Relaxed structures: amorphous Si57B24Al19 oxide

A learned potential made each cell by melting and quenching, and DFT then relaxed it at 0 K.

A cell of the glass, with its volume free (Al7B9O66Si21), relaxed in r2SCAN+rVV10:
103
Lattice="11.0229 0 0 0 11.0229 0 0 0 11.0229" pbc="T T T"
O 10.263 0.07 0.004
O 9.634 5.343 0.045
O 5.538 10.789 0.004
O 9.81 2.729 0.086
O 7.869 0.973 0.19
B 9.771 9.707 0.284
O 4.371 7.4 0.374
Si 2.775 1.593 0.488
O 4.843 4.17 0.476
Si 3.22 4.432 0.551
Si 9.379 1.304 0.698
O 7.46 3.883 0.754
Si 6.494 0.574 0.918
O 2.318 3.132 0.872
B 9.676 6.066 1.213
Si 6.013 3.628 1.409
O 9.1 9.643 1.429
O 5.904 1.98 1.633
O 10.862 6.578 1.714
O 3.106 5.512 1.779
Si 3.85 6.921 1.803
O 3.262 1.019 1.932
O 8.532 6.137 1.967
O 9.396 1.495 2.295
O 6.743 10.964 2.425
O 3.017 8.097 2.468
O 6.946 8.321 2.518
Al 7.994 9.682 2.717
O 5.204 6.737 2.783
O 5.736 4.031 2.947
B 5.934 7.944 3.222
O 9.025 4.032 3.315
Si 0.151 6.806 3.307
Al 6.116 1.36 3.44
Si 3.089 0.779 3.522
Si 8.632 5.599 3.511
Si 9.022 2.429 3.6
O 0.734 8.29 3.651
O 1.285 5.721 3.752
Si 2.29 8.724 3.774
O 2.625 10.269 3.794
Al 5.73 5.403 3.961
O 4.556 1.114 4.127
O 7.557 2.006 4.114
O 1.827 1.565 4.207
O 9.832 6.492 4.152
O 8.627 10.074 4.239
O 7.312 5.841 4.365
O 5.429 8.502 4.363
O 10.275 2.25 4.583
B 1.548 5.294 5.015
O 2.932 8.069 5.138
O 2.714 4.579 5.217
Si 0.603 1.705 5.259
O 4.71 6.144 5.294
Si 4.487 7.813 5.488
B 8.439 9.787 5.531
O 7.983 8.548 5.919
O 0.706 5.657 6.024
O 0.125 0.421 6.138
O 5.098 3.957 6.319
Si 3.859 4.997 6.274
O 1.063 2.792 6.362
O 8.623 10.747 6.501
O 7.312 3.558 6.96
O 4.911 8.202 6.952
B 8.328 7.904 7.082
Si 9.873 0.448 7.191
B 6.005 3.6 7.328
O 9.678 4.681 7.312
Si 0.074 5.407 7.481
O 3.301 5.762 7.522
O 9.378 1.981 7.575
O 9.553 7.996 7.613
O 7.314 7.139 7.673
Si 8.705 3.443 7.783
Si 1.51 2.789 7.911
O 3.117 2.737 7.989
Si 6.006 7.948 8.161
O 5.019 0.815 8.305
O 1.077 4.354 8.329
O 0.535 6.685 8.444
O 10.349 10.559 8.463
O 5.543 3.316 8.583
O 0.826 1.666 8.772
Si 4.388 2.17 8.84
Al 10.644 8.62 8.795
O 6.379 9.361 8.769
Al 2.178 5.935 8.866
O 1.285 9.383 9.185
O 8.34 3.796 9.309
O 5.217 7.024 9.252
Al 5.192 10.472 9.348
B 2.58 8.964 9.367
O 3.623 9.746 9.436
O 2.859 7.562 9.526
Al 0.628 0.161 9.656
B 4.193 7.309 10.063
O 2.82 5.132 10.224
O 3.945 1.932 10.391
O 10.05 8.735 10.447
Si 8.789 3.974 10.828
O 1.747 0.545 10.941

A cell of the glass, with its volume free (Al7B9O66Si21), relaxed in r2SCAN+rVV10:
103
Lattice="11.2162 0 0 0 11.2162 0 0 0 11.2162" pbc="T T T"
O 2.752 2.075 0.026
O 2.252 4.703 0.113
Si 2.584 6.289 0.052
Si 0.388 8.453 0.074
Si 1.696 3.2 0.359
O 8.194 3.913 0.446
Si 6.936 4.985 0.415
O 7.299 1.433 0.778
O 6.042 9.169 0.76
O 5.621 4.228 1.005
O 7.245 6.359 1.152
O 3.403 6.763 1.353
Si 4.986 10.302 1.46
O 11.025 8.586 1.582
O 8.361 8.926 1.726
Al 6.958 7.926 1.773
O 1.288 2.89 1.925
O 3.744 9.555 2.064
Si 6.911 1.272 2.348
O 5.765 0.112 2.412
O 3.849 2.752 2.436
Si 5.183 3.673 2.467
Al 3.917 7.887 2.52
Si 9.729 8.787 2.516
O 6.37 2.658 2.951
Si 2.376 2.621 3.086
O 5.705 7.772 3.061
O 8.227 0.86 3.169
O 9.997 10.111 3.441
O 4.952 4.894 3.458
O 9.406 7.501 3.519
O 2.261 1.229 3.93
O 2.155 3.85 4.116
Si 8.862 10.996 4.172
O 3.693 7.906 4.259
O 0.943 6.276 4.521
B 5.224 7.889 4.476
O 7.689 9.993 4.632
B 9.578 7.534 4.857
Si 1.629 4.93 5.14
Al 4.829 5.072 5.145
O 5.623 9.063 5.159
B 0.729 7.418 5.262
Si 2.775 0.838 5.438
O 10.759 8.031 5.36
O 9.462 0.54 5.454
O 5.266 6.755 5.452
B 6.86 9.423 5.544
O 4.337 1.302 5.581
O 3.07 5.468 5.806
O 8.615 7.189 5.771
Al 3.464 7.238 5.9
O 2.566 10.543 5.9
O 5.418 3.714 5.961
O 1.746 7.916 6.019
O 0.473 4.311 6.081
O 1.971 1.847 6.456
Si 4.912 2.384 6.649
O 8.425 2.679 6.71
Si 9.323 1.331 6.834
O 7.336 9.177 6.832
Al 2.134 9.342 7.054
Si 8.337 7.942 7.194
O 10.765 1.89 7.267
Si 0.018 3.444 7.39
O 6.095 1.633 7.476
B 2.393 2.637 7.494
B 8.579 3.827 7.462
O 3.531 8.091 7.523
O 3.723 2.793 7.723
O 7.455 4.562 7.69
O 9.854 4.201 7.909
O 9.702 8.441 7.928
O 8.74 0.303 7.959
O 5.233 6.181 8.133
O 1.442 3.357 8.202
O 7.674 7.027 8.327
O 1.035 9.799 8.282
Si 6.749 5.727 8.551
Si 4.358 7.397 8.803
B 8.108 10.772 8.867
Si 6.378 1.584 9.048
B 9.624 8.841 9.232
O 2.832 0.096 9.293
O 6.787 11.123 9.327
O 5.283 8.568 9.375
O 7.682 2.379 9.556
O 8.568 9.712 9.563
Si 1.369 10.7 9.582
O 0.259 0.634 9.904
O 5.132 1.952 9.9
O 3.38 6.733 9.901
O 6.645 5.292 10.076
O 10.391 8.388 10.221
Al 5.855 9.841 10.309
Al 3.758 1.066 10.38
B 10.936 1.719 10.532
O 0.34 2.922 10.722
O 1.337 9.709 10.898
O 9.647 1.619 10.987
Si 8.25 2.398 11.099
O 1.161 7.055 11.203
O 4.696 10.949 11.18

A cell of the glass, with its volume free (Al7B9O66Si21), relaxed in r2SCAN+rVV10:
103
Lattice="11.3167 0 0 0 11.3167 0 0 0 11.3167" pbc="T T T"
B 0.079 4.415 0.011
Al 9.195 9.146 0.02
O 7.284 8.719 0.147
O 4.553 0.337 0.235
Al 8.483 0.851 0.159
O 0.256 5.825 0.27
B 9.356 3.312 0.628
Si 3.44 7.895 0.689
O 6.231 2.023 0.765
O 10.711 3.604 0.839
Si 7.192 4.788 0.916
O 4.989 7.452 0.92
O 3.364 9.457 1.172
O 7.351 6.338 1.349
Si 6.55 7.713 1.293
B 5.451 2.907 1.486
O 8.473 3.967 1.45
O 2.3 7.096 1.517
O 5.85 4.19 1.63
Si 4.114 10.805 1.586
O 9.373 9.408 1.693
O 8.924 0.705 1.8
Si 1 6.172 1.772
O 4.257 2.535 2.024
O 1.405 4.716 2.276
O 5.522 10.652 2.324
O 3.099 0.459 2.394
B 3.305 1.789 2.593
Si 9.176 10.688 2.637
O 6.622 8.36 2.761
O 0.037 6.825 2.92
Si 6.439 9.832 3.396
O 2.473 2.408 3.54
Al 1.212 3.718 3.631
O 7.862 10.521 3.601
O 10.49 10.784 3.605
O 11.073 3.251 4.428
Si 11.066 7.404 4.416
O 9.735 8.373 4.58
O 0.745 8.712 4.724
B 3.137 2.873 4.844
O 4.523 3.054 4.825
Si 10.736 9.705 4.782
O 5.602 9.791 4.753
O 2.383 4.279 4.885
O 11.019 6.213 5.526
O 4.285 8.13 5.728
O 9.276 1.658 5.83
Si 10.47 2.765 5.818
B 5.354 8.964 5.804
O 2.669 2.077 5.895
O 10.602 10.562 6.139
O 6.604 4.036 6.212
Si 5.102 3.491 6.291
O 2.637 6.627 6.265
Si 2.529 5.033 6.354
O 8.056 10.754 6.484
Si 9.435 0.242 6.665
O 9.83 4.102 6.682
B 3.728 7.35 6.696
O 0.219 2.053 6.782
O 3.948 4.504 6.907
O 6.136 8.989 6.908
Si 10.977 5.416 6.958
Si 1.743 1.639 7.092
O 1.116 4.669 7.074
O 1.844 0.042 7.25
O 5.008 2.231 7.326
Al 7.877 3.845 7.379
Si 7.065 10.121 7.574
O 4.206 7.231 7.985
O 6.102 0.013 8.113
O 9.694 0.507 8.233
O 7.476 2.356 8.245
O 10.74 6.255 8.271
O 2.591 9.049 8.289
Si 6.069 1.61 8.351
O 2.086 2.354 8.529
O 7.954 5.134 8.474
Si 1.857 10.441 8.587
O 7.717 9.525 8.914
Si 3.786 8.309 9.128
O 0.329 10.232 9.113
Si 10.589 0.072 9.498
O 4.983 9.205 9.724
O 2.734 11.164 9.695
B 8.074 5.061 9.811
O 5.269 1.675 9.852
O 0.096 1.371 10.008
Si 1.263 2.493 9.955
Al 10.424 6.521 9.969
O 0.652 3.992 10.159
Al 6.544 9.737 10.176
Al 3.559 1.179 10.292
O 9.255 5.345 10.45
O 3.082 7.651 10.448
O 10.162 8.083 10.499
O 6.994 4.719 10.617
O 9.528 10.879 10.666
O 6.891 0.106 10.897
O 2.444 2.269 11.028
O 8.964 2.421 11.006
B 5.824 1.039 11.174

A cell of the glass, with its volume free (Al7B9O66Si21), relaxed in r2SCAN+rVV10:
103
Lattice="11.2623 0 0 0 11.2623 0 0 0 11.2623" pbc="T T T"
Si 11.102 2.47 0.169
Al 9.984 9.65 0.232
O 5.058 11.075 0.173
O 4.855 2.562 0.289
O 2.489 4.644 0.342
O 7.239 1.234 0.4
Si 5.65 1.225 0.734
O 9.519 2.501 0.738
B 6.724 8.418 0.835
Al 3.754 3.731 0.91
Al 8.729 4.347 1.006
O 9.611 11.17 0.958
Al 10.685 6.688 1.069
Si 8.63 1.121 1.221
Si 4.47 6.787 1.291
O 0.796 2.47 1.447
O 5.934 7.452 1.442
O 9.845 8.272 1.477
O 4.829 5.121 1.56
O 1.045 7.019 1.594
O 7.515 9.216 1.63
O 9.901 5.342 1.741
O 7.285 4.083 1.924
O 5.392 1.087 2.344
O 2.119 9.429 2.27
O 3.182 2.667 2.433
O 3.489 7.173 2.507
Si 1.999 7.808 2.571
Si 8.667 8.586 2.632
O 1.819 0.474 2.74
Si 1.622 2.065 2.739
Si 6.046 4.623 2.721
O 8.244 1.236 2.775
B 1.635 10.432 3.048
O 8.027 7.206 3.198
Si 4.543 2.067 3.269
O 10.042 2.873 3.587
O 5.317 3.444 3.568
B 6.71 7.124 3.566
O 6.153 5.874 3.706
O 9.261 9.46 3.8
O 5.973 8.235 3.901
Si 9.006 1.717 4.118
O 1.103 2.754 4.098
O 1.421 7.76 4.131
O 0.933 10.116 4.211
O 4.003 1.278 4.539
B 11.056 2.999 4.504
B 0.813 8.823 4.681
O 9.957 0.628 4.787
O 7.905 2.296 5.136
Al 9.86 10.25 5.233
Si 5.651 8.74 5.395
O 4.723 10.083 5.377
O 11.144 8.8 5.719
Si 4.657 0.393 5.752
O 10.677 3.264 5.77
B 6.838 2.16 5.948
O 6.151 0.96 5.988
O 7.084 9.026 6.022
O 4.963 7.534 6.172
O 6.462 3.252 6.661
O 2.941 6.151 6.722
O 9.169 10.187 6.826
O 0.375 6.461 6.874
O 3.669 0.685 6.991
O 9.164 7.613 7.021
O 1.418 4.042 7.115
Si 10.773 7.788 7.051
Si 4.427 6.476 7.244
Si 8.198 8.96 7.173
Si 11.207 3.376 7.29
O 5.291 5.124 7.332
B 5.412 3.771 7.361
Si 1.638 5.599 7.484
O 0.134 1.874 7.901
O 4.527 2.991 8.064
O 10.254 4.314 8.183
Si 3.896 1.536 8.363
O 11.175 8.561 8.377
O 7.336 8.891 8.536
O 4.469 7.185 8.686
O 1.151 10.783 8.733
Si 0.981 1.09 9.028
O 2.481 1.728 9.133
O 1.848 5.689 9.054
O 4.9 0.641 9.262
O 2.243 8.444 9.438
Si 0.893 9.319 9.409
O 4.461 9.596 9.708
Al 10.001 4.898 9.794
Si 3.778 8.135 9.764
B 7.691 8.902 9.857
B 4.789 10.834 10.119
O 8.897 9.294 10.233
O 0.198 1.243 10.459
O 0.058 3.822 10.58
O 8.528 4.714 10.603
Al 1.265 5.244 10.591
O 10.989 6.24 10.612
O 6.719 8.449 10.747
O 0.307 9.458 10.88
O 3.85 7.296 11.17

A cell of the glass, with its volume free (Al7B9O66Si21), relaxed in r2SCAN+rVV10:
103
Lattice="11.6197 0 0 0 11.6197 0 0 0 11.6197" pbc="T T T"
Si 9.312 2.679 0.011
Si 9.433 5.516 0.112
Al 3.325 9.503 0.131
O 11.006 6.093 0.316
B 1.12 11.152 0.482
O 8.611 1.391 0.655
O 9.129 4.086 0.84
Si 5.948 7.801 0.841
O 10.887 8.869 0.781
O 8.872 6.838 0.926
O 4.495 8.503 0.881
Si 7.031 1.02 0.965
Si 10.431 7.363 1.189
O 2.158 10.645 1.283
O 11.571 11.355 1.265
O 7.007 8.868 1.524
O 6.392 2.319 1.65
O 5.914 6.383 1.582
Si 10.758 9.998 1.96
O 6.991 11.456 2.085
O 9.219 10.195 2.297
Si 7.602 10.013 2.438
O 10.705 7.47 2.796
Al 1.229 11.174 2.799
Al 7.059 2.92 3.069
Al 5.763 5.595 3.094
O 4.749 4.11 3.245
O 0.109 9.944 3.253
O 7.302 4.681 3.406
O 9.844 5.247 3.493
O 8.716 2.69 3.599
O 1.542 0.951 3.679
Si 9.763 6.8 3.924
O 8.287 7.482 3.877
B 4.725 2.99 3.952
O 7.319 9.642 4.025
Si 8.768 4.225 4.078
O 3.778 2.074 4.179
O 5.356 6.673 4.359
O 6.027 2.575 4.494
B 7.741 8.486 4.626
Si 2.326 1.805 4.808
O 1.81 3.259 5.254
O 0.733 5.481 5.496
O 10.182 6.966 5.458
O 8.79 4.366 5.68
Al 4.34 6.733 5.677
B 6.265 1.914 5.759
O 8.973 0.044 6.046
O 5.617 0.803 5.996
O 3.378 5.363 6.024
O 7.836 8.487 6.026
Si 1.955 4.605 6.126
O 3.233 8.2 6.053
O 1.43 10.125 6.077
O 11.298 0.552 6.213
O 2.302 0.931 6.177
B 9.972 0.909 6.357
Si 11.395 6.45 6.357
O 7.1 2.55 6.617
O 0.636 7.763 6.613
O 5.411 8.126 6.634
B 4.327 8.987 6.561
Al 8.522 10.147 6.7
Si 1.101 11.596 6.687
O 9.715 2.181 6.842
Si 1.818 8.764 6.829
Si 8.522 3.278 6.855
O 4.172 10.23 6.883
B 6.736 8.643 7.157
O 6.803 10.137 7.22
Al 5.463 11.335 7.312
O 1.645 4.4 7.723
O 11.041 5.757 7.782
O 9.729 9.585 7.765
O 8.46 4.197 8.174
O 1.107 11.341 8.277
O 7.078 8.029 8.356
O 2.197 8.706 8.39
Si 0.632 5.176 8.737
O 5.29 0.395 8.853
O 0.179 1.807 9.338
Si 10.121 9.468 9.312
B 8.684 4.178 9.504
O 1.352 6.426 9.475
O 11.429 8.541 9.539
Si 0.296 0.207 9.57
Si 1.356 8.056 9.663
O 0.036 4.128 9.826
O 10.539 11.004 9.797
Si 7.256 8.611 9.88
O 6.534 10.036 10.025
O 8.682 2.963 10.147
B 11.477 2.823 10.18
O 8.947 5.353 10.189
O 8.861 8.865 10.151
Si 5.482 11.26 10.252
O 1.265 11.522 10.846
O 6.558 7.605 10.937
O 4.106 10.737 10.864
O 2.064 8.576 10.989
O 6.243 0.654 11.266
O 10.907 2.484 11.394

A cell of the glass, with its volume free (Al7B9O66Si21), relaxed in r2SCAN+rVV10:
103
Lattice="11.24 0 0 0 11.24 0 0 0 11.24" pbc="T T T"
Al 1.966 2.305 0.025
O 1.41 3.927 0.021
O 8.872 9.369 0.039
O 2.477 10.764 0.182
Al 1.087 9.785 0.269
O 0.61 6.323 0.433
Al 4.421 7.521 0.45
B 10.827 0.959 0.535
Si 0.199 4.75 0.601
Si 7.269 6.695 0.615
O 10.78 10.757 0.665
O 4.587 9.171 0.775
Si 3.983 10.656 0.789
Si 1.887 7.16 0.87
B 8.127 9.199 1.201
O 10.096 1.76 1.311
O 1.434 8.559 1.446
O 7.391 5.346 1.523
O 7.529 8.027 1.514
O 2.437 1.968 1.671
O 3.233 6.566 1.746
O 8.015 10.287 1.98
B 6.295 4.826 2.131
O 0.029 4.604 2.194
O 6.195 3.495 2.386
O 5.264 5.716 2.382
O 3.926 11.126 2.358
B 3.916 5.626 2.635
O 6.457 0.856 2.845
Si 3.12 1.175 2.864
Si 9.919 1.981 2.929
O 9.262 3.427 3.227
Si 7.712 11.165 3.276
Si 5.969 2.275 3.397
O 9.005 0.839 3.548
O 0.186 1.87 3.462
Si 10.298 4.66 3.479
O 3.366 4.847 3.537
O 4.278 2.203 3.636
O 9.626 6.114 3.7
O 2.148 0.753 4.084
O 0.673 7.359 4.303
B 0.839 1.055 4.35
O 9.54 8.581 4.416
O 7.531 10.302 4.617
Si 10.337 7.2 4.708
O 6.74 2.534 4.784
Al 3.591 3.594 4.768
O 11.103 4.374 4.825
B 1.74 7.118 5.148
O 0.137 0.514 5.356
O 2.082 3.247 5.488
O 2.612 8.118 5.481
Si 8.568 9.363 5.454
O 1.919 5.879 5.701
Si 1.099 4.443 5.862
O 4.755 3.481 6.033
Si 5.971 2.444 6.228
O 7.615 8.266 6.171
O 10.284 6.818 6.276
O 5.567 0.871 6.373
O 9.544 10.201 6.447
O 3.561 10.426 6.413
Si 11.057 10.819 6.63
Si 2.506 9.219 6.684
O 0.926 9.638 6.684
O 5.401 7.01 7.221
Si 4.877 10.915 7.233
O 0.492 4.52 7.345
Si 6.518 8.166 7.355
O 6.928 2.889 7.457
O 5.871 9.642 7.491
Al 10.903 5.984 7.641
O 11.148 0.454 7.95
B 4.932 5.969 8.042
O 2.877 8.624 8.123
O 5.83 5.02 8.45
O 3.657 5.93 8.471
O 4.51 0.299 8.66
O 9.442 5.599 8.707
O 0.757 6.991 8.732
O 7.402 7.693 8.651
Si 6.461 3.604 8.851
Al 2.582 7.167 8.949
O 9.948 2.886 8.968
O 9.938 8.081 8.978
Al 10.518 1.299 9.257
Si 8.72 7.073 9.269
B 0.035 8.083 9.291
O 5.582 2.544 9.672
Si 9.306 4.144 9.672
O 7.72 3.972 9.815
Si 4.499 1.351 9.882
O 3.073 2.033 10.018
O 9.397 0.204 10.12
O 0.593 9.003 10.052
O 2.873 7.323 10.745
O 0.398 1.425 10.764
O 8.47 6.657 10.783
B 9.587 10.488 11.011
O 10.047 4.495 11.057
O 5.829 6.752 11.143
O 4.901 0.49 11.215
